Relaxed surfaces of Ba4As2Te (I-42d)

Miller indices refer to the conventional cell with roughly a = 10.1 Å, c = 10.1 Å. A slab's termination, or an adsorbate's site, needn't be the most stable one. Unless it was free, the lattice is the bulk crystal's, which may come from another functional.

A (211) slab (12 As, 24 Ba and 6 Te atoms), relaxed in r2SCAN+rVV10 with the first 16 atoms held:
42
Lattice="8.7342 0 0 -0.0683 14.2488 0 0 0 28.0657" pbc="T T F"
Ba 1.854 5.306 11.923
Ba 6.029 7.213 12.021
Ba 3.361 13.283 12.632
Ba 7.728 13.301 12.664
Te 1.478 1.82 13.104
As 5.828 10.695 13.086
Ba 3.268 8.894 13.973
Ba 7.507 3.676 14.114
Te 0 7.166 14.134
As 4.351 5.416 14.151
As 5.829 0.934 14.614
As 1.461 11.621 14.684
Ba 3.332 2.813 15.817
Ba 7.636 9.956 15.806
Ba 4.743 12.445 16.044
Ba 0.251 0.102 16.143
Ba 3.287 0.468 8.127
Ba 4.883 5.869 8.679
Ba 0.614 6.144 8.652
Te 7.016 8.602 8.704
As 2.692 3.523 9.022
Ba 0.12 1.76 9.934
Ba 4.585 10.69 9.929
As 1.586 12.87 10.047
Te 5.831 14.105 9.964
As 2.894 7.903 10.449
As 7.291 4.544 10.662
Ba 0.389 10.028 11.084
Ba 4.729 2.725 11.601
Ba 6.172 6.319 16.587
Ba 1.926 6.338 17.101
Te 4.211 9.084 17.32
As 0.032 3.574 17.529
Ba 6.193 1.471 18.088
As 7.276 12.487 18.122
Ba 1.446 11.011 18.18
Te 2.947 14.204 18.41
As 4.511 4.357 18.658
As 8.362 8.107 18.684
Ba 6.237 10.11 19.744
Ba 2.136 2.784 19.763
Ba 7.301 5.336 19.83

A (100) slab (12 As, 24 Ba and 6 Te atoms), relaxed in r2SCAN+rVV10:
42
Lattice="10.0459 0 0 0 10.1051 0 0 0 30.9577" pbc="T T F"
Te 2.625 5.361 7.796
Ba 9.481 6.278 8.714
Ba 3.498 8.464 8.674
Ba 5.596 4.524 9.543
As 6.495 7.651 9.503
Ba 6.882 0.723 9.801
As 8.725 3.607 10.402
As 3.846 1.282 10.483
Ba 1.931 4.292 10.967
Ba 0.719 0.806 11.224
As 1.255 7.618 11.461
Ba 8.209 6.854 12.229
Ba 4.385 8.329 12.283
Te 5.018 5.04 12.937
Te 7.568 0.016 13.022
Ba 4.393 1.771 13.696
Ba 8.202 3.304 13.664
As 1.264 2.494 14.194
Ba 1.851 5.724 14.685
Ba 0.662 9.347 14.706
As 8.79 6.339 15.479
As 3.767 8.76 15.479
Ba 5.684 5.724 16.273
Ba 6.873 9.347 16.252
As 6.27 2.494 16.764
Ba 3.142 1.771 17.262
Ba 9.379 3.304 17.294
Te 10.012 0.016 17.935
Te 2.516 5.04 18.021
Ba 9.372 6.854 18.728
Ba 3.15 8.329 18.675
As 6.279 7.618 19.497
Ba 6.816 0.806 19.733
Ba 5.603 4.292 19.991
As 3.688 1.282 20.475
As 8.856 3.607 20.555
Ba 0.653 0.723 21.157
Ba 1.938 4.524 21.414
As 1.04 7.651 21.455
Ba 8.099 6.278 22.244
Ba 4.037 8.464 22.284
Te 4.91 5.361 23.161

A (211) slab (12 As, 24 Ba and 6 Te atoms), relaxed in r2SCAN+rVV10 with the first 17 atoms held:
42
Lattice="8.7342 0 0 -0.0683 14.2488 0 0 0 27.9362" pbc="T T F"
Ba 1.858 2.846 11.783
Ba 6.221 9.952 11.794
Ba 7.7 5.334 12.021
Ba 3.14 7.241 12.12
Ba 0.472 13.311 12.731
Ba 4.839 13.329 12.762
Te 7.324 1.848 13.202
As 2.939 10.723 13.184
Ba 0.38 8.922 14.071
Ba 4.619 3.704 14.212
As 1.462 5.444 14.25
Te 5.846 7.194 14.232
As 2.941 0.962 14.712
As 7.306 11.649 14.782
Ba 0.444 2.841 15.915
Ba 4.747 9.984 15.904
Ba 1.854 12.473 16.143
Ba 5.274 12.027 8.05
Ba 0.481 0.684 8.137
Ba 1.998 5.972 8.729
Ba 6.497 6.293 8.708
Te 4.209 8.913 8.768
As 8.572 3.624 9.069
Te 3.111 14.018 9.777
As 7.467 12.846 9.965
Ba 5.988 1.977 10.067
Ba 1.54 10.681 10.107
As -0.031 7.948 10.492
As 4.373 4.68 10.55
Ba 6.172 0.187 16.276
As 5.886 3.483 17.194
Ba 7.836 6.334 17.22
Ba 3.555 6.124 17.299
Te 1.438 9.096 17.322
As 4.409 12.542 18.155
Ba 3.275 1.645 18.342
Ba 7.381 11.053 18.342
Te 0.146 0.038 18.471
As 5.688 8.34 18.609
As 1.361 4.277 18.675
Ba 7.634 2.889 19.753
Ba 3.47 10.077 19.809

A (321) slab (16 As, 32 Ba and 8 Te atoms), relaxed in r2SCAN+rVV10 with the first 27 atoms held:
56
Lattice="8.7342 0 0 -3.0253 21.7532 0 0 0 28.1346" pbc="T T F"
As 2.872 6.246 11.956
Ba 4.55 9.033 11.984
Ba 4.747 0.888 12.136
As 2.871 16.12 12.305
Ba 0.404 18.747 12.35
As 1.394 10.734 12.351
Ba 4.771 18.759 12.384
Te 5.777 12.457 12.665
Ba 1.854 3.287 12.841
Ba 0.311 14.183 12.835
Ba 6.029 5.14 13.299
Te -1.547 21.393 13.34
Ba 0.375 7.864 13.493
As -1.496 16.726 14.049
Ba 7.507 1.271 14.683
As 2.804 20.237 14.655
Ba 4.679 14.879 14.836
As 5.828 8.357 15.004
Ba 3.361 10.984 15.049
As 4.351 2.972 15.05
Ba -1.007 10.996 15.084
Te 0 4.694 15.365
Ba 3.268 6.421 15.534
Ba 1.786 17.277 15.541
Te 1.41 13.63 16.04
Ba 5.96 19.131 15.999
Ba 3.332 0.101 16.192
Ba 0.237 21.115 8.278
Ba 1.397 16.88 9.272
As 0.053 14.041 9.577
As 2.695 2.211 9.681
As -1.374 18.771 9.703
Ba 4.872 4.593 9.784
Ba 0.638 4.937 9.847
Te 2.877 20.133 9.887
Ba -0.809 11.051 10.21
Ba 0.105 0.298 10.253
Te 7.055 7.456 10.301
Ba 2.918 13.067 10.714
Ba 6.283 15.803 10.737
As 7.289 2.928 11.371
As 1.449 8.91 16.488
As 5.508 12.424 17.239
Ba 7.667 7.213 17.339
Ba -1.432 15.344 17.361
As 4.357 16.875 17.53
As 0.062 0.611 17.644
Ba 6.327 2.983 17.919
Ba 2.305 3.22 17.852
Ba 4.216 9.338 18.063
Te -0.032 18.554 18.168
Ba 3.134 20.199 18.29
Te 4.689 5.973 18.745
Ba 3.375 14.175 18.669
As 4.266 0.992 19.13
Ba -1.203 21.146 19.946

A (112) slab (12 As, 24 Ba and 6 Te atoms), relaxed in r2SCAN+rVV10 with the first 14 atoms held:
42
Lattice="8.7342 0 0 0 14.2908 0 0 0 27.6521" pbc="T T F"
Ba 0.311 0.727 12.009
Ba 4.679 2.846 12.009
Ba 6.249 8.914 12.37
Ba 1.882 8.95 12.37
As 4.283 6.283 13.02
As 8.65 11.581 13.02
As 2.871 0.863 14.012
As 7.238 2.71 14.012
Ba 1.786 4.3 14.043
Ba 6.153 13.564 14.043
Te 8.666 7.145 14.544
Te 4.299 10.718 14.544
Ba 5.96 5.341 15.643
Ba 1.593 12.523 15.643
Ba 6.523 7.391 8.104
Ba 2.156 10.472 8.104
Ba 3.428 1.638 8.45
Ba 7.795 1.934 8.45
As 5.62 4.307 8.908
As 1.253 13.557 8.908
As 0.231 8.348 9.703
As 4.598 9.516 9.703
Ba 3.18 6.379 9.938
Ba 7.547 11.485 9.938
Te 5.742 0.044 10.333
Te 1.375 3.529 10.333
Ba 7.413 5.276 11.659
Ba 3.046 12.588 11.659
Ba 3.18 7.82 16.027
Ba 7.547 10.043 16.027
Ba 4.747 1.694 16.901
Ba 0.38 1.879 16.901
As 2.751 4.624 17.055
As 7.119 13.24 17.055
As 5.816 8.056 17.915
As 1.448 9.808 17.915
Ba 0.052 6.746 18.204
Ba 4.42 11.118 18.204
Te 6.99 3.771 18.725
Te 2.623 14.092 18.725
Ba 4.435 5.705 19.468
Ba 0.067 12.159 19.468

A (110) slab (16 As, 32 Ba and 8 Te atoms), relaxed in r2SCAN+rVV10 with the first 26 atoms held:
56
Lattice="8.7342 0 0 -2.8203 16.437 0 0 0 30.0908" pbc="T T F"
Ba 6.221 0.501 12.2
Ba 0.444 8.719 12.2
As 1.462 5.633 12.336
As 4.419 13.851 12.336
Ba 4.619 7.119 13.241
Ba -1.159 15.338 13.241
Ba 3.14 3.01 13.277
Ba 6.097 11.228 13.277
As -0.016 1.524 14.183
As 2.941 9.742 14.183
Ba 7.7 4.61 14.318
Ba 1.922 12.828 14.318
Te 4.367 0 15.045
Te -1.41 8.218 15.045
Ba 1.858 6.644 15.773
Ba 4.815 14.862 15.773
As 4.418 4.64 15.908
As -1.36 12.859 15.908
Ba 1.95 2.174 16.814
Ba 4.907 10.392 16.814
Ba 6.317 2.174 16.85
Ba 0.54 10.392 16.85
As 0.05 4.64 17.755
As 3.007 12.859 17.755
Ba 6.225 6.644 17.891
Ba 0.448 14.862 17.891
Te 1.766 4.178 7.881
Ba 4.53 2.217 8.615
Ba -1.044 10.418 8.746
As 7.065 0.329 9.064
As 1.444 8.835 9.114
Ba -0.503 6.247 9.598
Ba 3.488 6.469 9.631
Ba -2.297 14.75 9.71
Ba 2.178 14.536 9.754
Ba 0.4 2.485 10.457
As 2.942 0.352 10.686
As 5.979 8.716 10.697
Ba 3.371 10.676 10.85
Te 5.844 4.134 11.238
Te 0.021 12.35 11.342
Te 0 0.004 18.8
Te 2.902 8.282 18.818
As 4.445 1.374 19.341
Ba 6.369 12.849 19.3
As -1.377 9.735 19.432
Ba 3.35 4.499 19.561
Ba 3.052 15.19 20.334
Ba 7.35 3.063 20.434
Ba 1.391 11.201 20.41
Ba 0.198 6.685 20.496
As 5.929 5.8 20.973
As 0.17 13.955 21.028
Ba 5.146 8.609 21.37
Ba 2.21 0.598 21.456
Te 1.351 3.84 22.21

A (001) slab (24 As, 48 Ba and 12 Te atoms), relaxed in r2SCAN+rVV10 with the first 38 atoms held:
84
Lattice="10.1051 0 0 0 20.2103 0 0 0 30.8689" pbc="T T F"
Ba 8.341 4.316 12.266
Ba 1.764 5.789 12.266
Ba 8.341 14.422 12.266
Ba 1.764 15.894 12.266
Te 5.053 5.053 12.923
Te 5.053 15.158 12.923
Ba 4.316 1.764 13.58
Ba 5.789 8.341 13.58
Ba 4.316 11.87 13.58
Ba 5.789 18.446 13.58
As 7.579 1.306 14.179
As 2.526 8.799 14.179
As 7.579 11.411 14.179
As 2.526 18.904 14.179
Ba 0.736 1.764 14.778
Ba 9.369 8.341 14.778
Ba 0.736 11.87 14.778
Ba 9.369 18.446 14.778
Te 0 5.053 15.434
Te 0 15.158 15.434
Ba 6.817 4.316 16.091
Ba 3.288 5.789 16.091
Ba 6.817 14.422 16.091
Ba 3.288 15.894 16.091
As 3.747 2.526 16.69
As 6.359 7.579 16.69
As 3.747 12.631 16.69
As 6.359 17.684 16.69
Ba 6.817 0.736 17.289
Ba 3.288 9.369 17.289
Ba 6.817 10.841 17.289
Ba 3.288 19.474 17.289
Te 0 0 17.946
Te 0 10.105 17.946
Ba 0.736 3.288 18.603
Ba 9.369 6.817 18.603
Ba 0.736 13.393 18.603
Ba 9.369 16.922 18.603
Te 0.009 0.006 8.026
Ba 0.423 3.204 8.605
Ba 9.68 17.011 8.599
Ba 9.493 6.794 8.697
Ba 0.605 13.42 8.687
As 7.539 4.293 9.197
As 2.428 6.013 9.178
As 7.671 14.197 9.174
As 2.56 15.92 9.192
Ba 4.399 3.265 9.719
Ba 5.706 16.939 9.737
Ba 5.544 6.826 9.753
Ba 4.55 13.384 9.769
Te 5.055 10.097 10.445
Te 5.052 0.007 10.483
Ba 8.303 0.624 10.941
Ba 1.803 19.58 10.946
Ba 1.849 9.32 11.113
Ba 8.258 10.89 11.118
As 8.869 7.727 11.622
As 1.233 12.467 11.605
As 1.288 2.555 11.678
As 8.819 17.667 11.665
As 7.561 13.814 19.184
As 2.544 16.479 19.19
As 7.46 3.859 19.261
As 2.644 6.263 19.258
Ba 4.295 3.205 19.739
Ba 5.812 6.899 19.744
Ba 4.394 13.355 19.945
Ba 5.707 16.968 19.942
Te 5.092 0.048 20.423
Te 5.011 10.06 20.401
Ba 8.375 0.501 21.141
Ba 8.279 10.806 21.095
Ba 1.82 19.513 21.083
Ba 1.733 9.6 21.151
As 0.901 2.652 21.703
As 9.2 7.461 21.702
As 0.808 12.591 21.667
As 9.3 17.718 21.668
Ba 8.352 4.432 22.198
Ba 1.749 5.674 22.194
Ba 8.269 14.738 22.249
Ba 1.84 15.575 22.254
Te 5.056 15.151 22.842

A (310) slab (16 As, 32 Ba and 8 Te atoms), relaxed in r2SCAN+rVV10 with the first 25 atoms held:
56
Lattice="10.0459 0 0 -5.023 15.9776 0 0 0 28.2732" pbc="T T F"
As 3.767 10.744 12.307
As -3.767 14.766 12.253
Ba 8.191 4.95 12.352
Ba 1.855 7.647 12.537
Ba -0.657 15.669 12.553
Te 7.534 1.598 12.693
Ba 4.366 3.504 12.834
Ba -3.168 11.526 12.85
Ba 3.168 14.223 13.035
As 1.256 4.407 13.133
As -1.256 8.429 13.079
Ba 5.68 8.129 13.982
Te 0 12.782 14.291
Ba 0.657 1.457 14.6
As 6.279 5.179 15.449
As 3.767 1.158 15.503
Ba 3.168 11.341 15.547
Ba -0.657 6.082 15.748
Ba -3.168 14.038 15.732
Te 2.511 7.989 15.889
Ba 6.878 1.939 16.046
Ba -0.657 9.895 16.029
Ba 3.168 4.637 16.23
As 6.279 10.798 16.329
As 3.767 14.82 16.275
Te -4.886 15.875 7.886
Ba 5.662 4.415 8.462
Ba -1.786 14.708 9.01
Ba 7.116 1.015 9.315
As 8.588 4.281 9.308
As 1.37 8.236 9.425
Te -2.755 11.204 9.38
Ba 1.64 5.091 9.485
Ba 4.265 9.28 9.54
Ba -1.677 7.876 9.74
Ba 4.394 13.259 9.712
As 3.955 2.11 9.887
As 1.249 14.099 10.283
Ba 0.736 1.707 10.642
Te 5.071 6.418 11.048
Ba 0.591 11.085 11.124
Ba 0.625 14.512 17.361
Te 0.075 3.211 17.67
Ba 5.743 7.713 17.689
As 1.372 11.505 18.477
Ba 4.472 12.496 18.556
Ba 3.314 1.627 18.744
As -1.165 7.558 18.858
Ba 9.239 0.343 19.092
Ba 6.684 4.451 19.065
Ba 1.923 8.483 19.12
As 6.353 1.335 19.201
As 3.632 5.579 19.357
Ba -1.559 11.005 19.428
Te -2.767 14.311 19.364
Ba 0.698 5.204 20.207

A (301) slab (16 As, 32 Ba and 8 Te atoms), relaxed in r2SCAN+rVV10 with the first 24 atoms held:
56
Lattice="10.1051 0 0 -5.0526 15.8934 0 0 0 27.6679" pbc="T T F"
Ba 6.817 3.131 11.403
Ba -0.736 11.069 11.378
As -3.747 13.125 11.493
Ba 1.764 7.225 11.583
Ba -0.736 15.18 11.607
Ba 5.789 9.933 11.759
As 7.579 0 11.851
Te 0 3.987 11.892
Ba 3.288 3.599 12.799
As -1.306 8.362 13.09
Ba 3.288 13.126 13.381
As 2.526 0.831 14.328
Te 0 12.737 14.287
Ba 5.789 6.791 14.42
Ba 9.369 1.545 14.572
Ba 1.764 9.5 14.597
As 6.359 3.6 14.686
Ba -0.736 5.655 14.801
Ba -3.288 13.594 14.776
Ba 5.789 0.408 14.953
As 2.526 6.369 15.045
Te 5.053 10.356 15.086
Ba -1.764 9.968 15.992
As 3.747 14.731 16.283
Te 4.83 15.697 7.777
Ba 0.242 9.731 7.852
Ba 6.541 0.854 8.312
Ba 0.34 3.556 8.331
As 7.366 3.945 8.314
Ba 4.274 4.569 8.33
Ba -3.092 12.946 8.321
As 1.511 6.748 8.361
Te 0.179 13.304 8.547
Ba 4.166 8.656 8.635
As -2.762 9.731 8.817
Ba -1.819 6.71 9.849
Ba 3.3 13.366 9.787
As 3.716 1.969 9.991
Ba 0.751 0.515 11.013
As 2.56 10.373 11.011
Te 5.063 6.386 11.128
Ba 3.368 3.636 16.56
As -2.229 7.368 17.649
Ba 0.516 13.177 17.615
Ba -3.069 15.884 17.575
Te 0.012 3.026 17.745
Ba 4.372 12.001 17.869
Ba 4.573 8.093 17.982
As 1.502 10.095 17.999
Ba 6.779 4.383 18.133
As -2.582 12.533 18.11
Ba 1.1 6.589 18.161
Te 5.164 0.831 18.396
Ba 8.326 0.489 18.871
As 3.94 5.393 19.05
Ba -1.276 9.869 19.552
